Relaxed structures from a DFT study of one Ag atom on free-standing pristine monolayer 1H-MoSe2

They can include metastable forms and reference structures, such as a clean host or a free molecule. Learned potentials proposed many of the starting structures, and made any amorphous part.

A slab (1 Ag, 27 Mo and 54 Se atoms, net moment 1 μB), relaxed in r2SCAN+rVV10:
82
Lattice="14.8664 8.5831 0 -14.8664 8.5831 0 0 0 17" pbc="T T F"
Se -1.65 0.952 5.814
Se 1.648 0.952 5.813
Se -6.612 3.817 5.795
Se -3.307 3.816 5.796
Se -0.001 3.806 5.809
Se 3.305 3.817 5.796
Se 6.61 3.817 5.795
Se -11.572 6.681 5.808
Se -8.266 6.679 5.797
Se -4.959 6.677 5.793
Se -1.653 6.67 5.798
Se 1.65 6.67 5.798
Se 4.957 6.677 5.793
Se 8.263 6.678 5.798
Se 11.569 6.681 5.809
Se -9.909 9.538 5.796
Se -6.607 9.538 5.794
Se -3.305 9.535 5.793
Se -0.001 9.532 5.794
Se 3.302 9.534 5.793
Se 6.604 9.538 5.793
Se 9.907 9.538 5.796
Se -4.952 12.401 5.798
Se -1.654 12.395 5.795
Se 1.651 12.395 5.795
Se 4.949 12.401 5.797
Se -0.001 15.262 5.813
Mo -0.001 13.338 7.449
Mo -3.317 1.914 7.45
Mo -0.001 1.905 7.477
Mo 3.314 1.914 7.45
Mo -8.263 4.77 7.453
Mo -4.96 4.772 7.452
Mo -1.655 4.765 7.46
Mo 1.653 4.765 7.46
Mo 4.958 4.772 7.453
Mo 8.261 4.77 7.454
Mo -13.218 7.631 7.477
Mo -9.913 7.633 7.46
Mo -6.609 7.631 7.452
Mo -3.306 7.628 7.452
Mo -0.001 7.627 7.454
Mo 3.304 7.628 7.452
Mo 6.607 7.631 7.453
Mo 9.911 7.633 7.46
Mo 13.216 7.631 7.477
Mo -8.256 10.492 7.453
Mo -4.955 10.49 7.453
Mo -1.654 10.486 7.452
Mo 1.651 10.486 7.452
Mo 4.952 10.49 7.452
Mo 8.253 10.492 7.452
Mo -3.301 13.351 7.46
Mo 3.298 13.351 7.459
Se -1.659 0.957 9.137
Se 1.657 0.957 9.137
Se -6.612 3.817 9.11
Se -3.313 3.819 9.115
Se -0.001 3.822 9.126
Se 3.311 3.819 9.115
Se 6.609 3.817 9.111
Se -11.558 6.672 9.125
Se -8.259 6.677 9.112
Se -4.959 6.678 9.111
Se -1.655 6.676 9.112
Se 1.653 6.676 9.112
Se 4.956 6.678 9.111
Se 8.257 6.677 9.113
Se 11.556 6.672 9.126
Se -9.904 9.542 9.115
Se -6.606 9.537 9.111
Se -3.305 9.534 9.111
Se -0.001 9.533 9.11
Se 3.303 9.534 9.11
Se 6.603 9.538 9.111
Se 9.901 9.542 9.115
Se -4.956 12.396 9.113
Se -1.652 12.388 9.115
Se 1.65 12.388 9.114
Se 4.954 12.396 9.112
Se -0.001 15.252 9.137
Ag -0.001 0 11.207

A slab (1 Ag, 27 Mo and 54 Se atoms, net moment 1 μB), relaxed in r2SCAN+rVV10:
82
Lattice="14.8664 8.5831 0 -14.8664 8.5831 0 0 0 17" pbc="T T F"
Se -1.649 0.956 5.818
Se 1.648 0.956 5.818
Se -6.61 3.816 5.805
Se -3.308 3.816 5.809
Se -0.001 3.811 5.818
Se 3.305 3.816 5.809
Se 6.608 3.816 5.805
Se -8.264 6.678 5.805
Se -4.959 6.677 5.805
Se -1.655 6.671 5.809
Se 1.652 6.671 5.808
Se 4.957 6.676 5.805
Se 8.262 6.678 5.805
Se 11.567 6.676 5.808
Se -9.915 9.54 5.808
Se -6.609 9.538 5.804
Se -3.305 9.535 5.804
Se -0.001 9.532 5.805
Se 3.303 9.535 5.803
Se 6.607 9.538 5.803
Se 9.913 9.541 5.808
Se -4.955 12.398 5.804
Se -1.652 12.395 5.805
Se 1.65 12.395 5.805
Se 4.953 12.398 5.803
Se -0.001 15.256 5.809
Se 3.298 15.259 5.808
Mo -3.31 1.914 7.469
Mo -0.001 1.907 7.479
Mo 3.308 1.914 7.469
Mo -8.263 4.769 7.462
Mo -4.962 4.771 7.464
Mo -1.661 4.769 7.469
Mo 1.659 4.769 7.469
Mo 4.96 4.771 7.464
Mo 8.261 4.769 7.462
Mo -9.914 7.631 7.465
Mo -6.611 7.631 7.462
Mo -3.307 7.63 7.464
Mo -0.001 7.627 7.466
Mo 3.305 7.63 7.463
Mo 6.608 7.631 7.462
Mo 9.913 7.631 7.465
Mo -8.258 10.492 7.463
Mo -4.956 10.491 7.462
Mo -1.653 10.488 7.462
Mo 1.651 10.488 7.462
Mo 4.954 10.49 7.461
Mo 8.256 10.492 7.463
Mo -3.304 13.349 7.463
Mo -0.001 13.346 7.464
Mo 3.302 13.349 7.463
Mo -1.649 16.205 7.469
Mo 1.647 16.205 7.469
Se -6.613 3.817 9.121
Se -3.315 3.82 9.131
Se -0.001 3.828 9.141
Se 3.313 3.82 9.131
Se 6.611 3.817 9.121
Se -8.261 6.676 9.121
Se -4.961 6.679 9.121
Se -1.656 6.68 9.124
Se 1.654 6.68 9.124
Se 4.959 6.679 9.121
Se 8.259 6.676 9.12
Se -13.204 9.53 9.14
Se -9.906 9.537 9.124
Se -6.607 9.538 9.12
Se -3.306 9.537 9.121
Se -0.001 9.535 9.121
Se 3.304 9.537 9.12
Se 6.605 9.538 9.12
Se 9.904 9.537 9.124
Se 13.202 9.53 9.14
Se -4.956 12.397 9.121
Se -1.653 12.393 9.121
Se 1.652 12.393 9.121
Se 4.954 12.396 9.12
Se -0.001 15.247 9.131
Se -3.307 15.254 9.124
Se 3.305 15.253 9.124
Ag 0 1.907 11.197

A slab (1 Ag, 27 Mo and 54 Se atoms, net moment 1 μB), relaxed in r2SCAN+rVV10:
82
Lattice="14.8664 8.5831 0 -14.8664 8.5831 0 0 0 17" pbc="T T F"
Se -3.308 3.792 5.795
Se 0.002 3.79 5.812
Se 3.3 3.79 5.812
Se 1.651 6.644 5.808
Se -8.265 6.655 5.797
Se -4.961 6.655 5.794
Se -1.655 6.655 5.795
Se 4.957 6.654 5.795
Se 8.262 6.655 5.794
Se -13.216 9.517 5.812
Se -9.919 9.518 5.808
Se -6.614 9.516 5.797
Se -3.307 9.515 5.793
Se -0.001 9.508 5.797
Se 3.302 9.508 5.797
Se 6.608 9.515 5.793
Se 9.915 9.516 5.797
Se 13.221 9.518 5.807
Se -8.257 12.376 5.795
Se -4.955 12.376 5.793
Se -1.653 12.372 5.793
Se 1.651 12.37 5.794
Se 4.954 12.372 5.793
Se 8.256 12.376 5.793
Se -3.3 15.239 5.797
Se -0.002 15.232 5.795
Se 3.303 15.232 5.795
Mo -1.664 4.752 7.449
Mo 4.966 4.752 7.449
Mo 1.651 16.176 7.449
Mo 0.001 1.885 7.476
Mo -4.961 4.747 7.452
Mo 1.651 4.743 7.476
Mo -9.916 7.605 7.459
Mo -6.611 7.608 7.454
Mo -3.308 7.609 7.452
Mo -0.004 7.603 7.459
Mo 3.305 7.603 7.459
Mo 6.61 7.609 7.452
Mo 9.913 7.608 7.454
Mo -11.566 10.468 7.476
Mo -8.262 10.471 7.459
Mo -4.957 10.469 7.452
Mo -1.654 10.466 7.452
Mo 1.651 10.464 7.454
Mo 4.956 10.466 7.452
Mo 8.259 10.469 7.452
Mo 11.563 10.471 7.459
Mo -6.604 13.33 7.452
Mo -3.303 13.328 7.452
Mo -0.002 13.323 7.452
Mo 3.304 13.323 7.452
Mo 6.604 13.328 7.452
Mo -1.649 16.188 7.459
Se -3.313 3.797 9.114
Se -0.007 3.795 9.136
Se 3.308 3.795 9.136
Se -8.261 6.651 9.112
Se -4.96 6.654 9.11
Se -1.661 6.657 9.114
Se 1.651 6.659 9.125
Se 4.963 6.657 9.114
Se 8.262 6.654 9.11
Se -13.216 9.507 9.136
Se -9.906 9.51 9.125
Se -6.607 9.515 9.112
Se -3.307 9.515 9.111
Se -0.003 9.514 9.112
Se 3.304 9.514 9.112
Se 6.608 9.515 9.111
Se 9.909 9.515 9.112
Se 13.208 9.51 9.125
Se -8.252 12.38 9.114
Se -4.954 12.375 9.111
Se -1.654 12.372 9.111
Se 1.651 12.371 9.11
Se 4.955 12.372 9.111
Se 8.255 12.375 9.111
Se -3.304 15.234 9.112
Se -0.001 15.226 9.114
Se 3.302 15.226 9.114
Ag 1.649 2.839 11.207

A slab (27 Mo and 54 Se atoms), relaxed in r2SCAN+rVV10:
81
Lattice="14.8664 8.5831 0 -14.8664 8.5831 0 0 0 17" pbc="T T F"
Se -1.652 0.954 6.845
Se 1.65 0.954 6.844
Se -6.61 3.816 6.841
Se -3.305 3.814 6.842
Se -0.001 3.813 6.843
Se 3.303 3.814 6.842
Se 6.607 3.816 6.841
Se -11.565 6.677 6.843
Se -8.262 6.677 6.841
Se -4.957 6.676 6.84
Se -1.653 6.674 6.841
Se 1.651 6.674 6.841
Se 4.955 6.676 6.841
Se 8.259 6.676 6.842
Se 11.563 6.677 6.843
Se -9.913 9.538 6.842
Se -6.608 9.538 6.841
Se -3.305 9.536 6.84
Se -0.001 9.535 6.84
Se 3.302 9.536 6.84
Se 6.606 9.537 6.84
Se 9.91 9.537 6.842
Se -4.955 12.399 6.841
Se -1.652 12.398 6.842
Se 1.65 12.398 6.841
Se 4.953 12.399 6.84
Se -0.001 15.26 6.844
Mo -3.306 1.907 8.501
Mo -0.001 1.908 8.503
Mo 3.303 1.907 8.501
Mo -8.262 4.769 8.498
Mo -4.958 4.769 8.499
Mo -1.653 4.767 8.5
Mo 1.651 4.768 8.5
Mo 4.955 4.769 8.499
Mo 8.259 4.769 8.499
Mo -13.216 7.63 8.502
Mo -9.912 7.63 8.5
Mo -6.609 7.63 8.498
Mo -3.305 7.629 8.498
Mo -0.001 7.628 8.499
Mo 3.303 7.629 8.498
Mo 6.606 7.63 8.499
Mo 9.91 7.63 8.5
Mo 13.214 7.629 8.503
Mo -8.26 10.491 8.499
Mo -4.956 10.491 8.499
Mo -1.653 10.49 8.499
Mo 1.65 10.49 8.498
Mo 4.954 10.491 8.498
Mo 8.257 10.491 8.499
Mo -3.304 13.352 8.5
Mo -0.001 13.351 8.5
Mo 3.302 13.351 8.499
Se -1.653 0.954 10.16
Se 1.651 0.954 10.16
Se -6.61 3.816 10.156
Se -3.307 3.816 10.158
Se -0.001 3.815 10.159
Se 3.304 3.815 10.158
Se 6.607 3.815 10.157
Se -11.564 6.675 10.158
Se -8.26 6.676 10.157
Se -4.957 6.676 10.157
Se -1.653 6.676 10.157
Se 1.651 6.676 10.157
Se 4.955 6.676 10.157
Se 8.258 6.676 10.157
Se 11.561 6.676 10.159
Se -9.911 9.537 10.158
Se -6.608 9.537 10.157
Se -3.304 9.536 10.157
Se -0.001 9.536 10.156
Se 3.302 9.536 10.156
Se 6.605 9.538 10.157
Se 9.908 9.538 10.158
Se -4.956 12.398 10.157
Se -1.653 12.396 10.158
Se 1.651 12.396 10.157
Se 4.954 12.398 10.156
Se -0.001 15.258 10.16
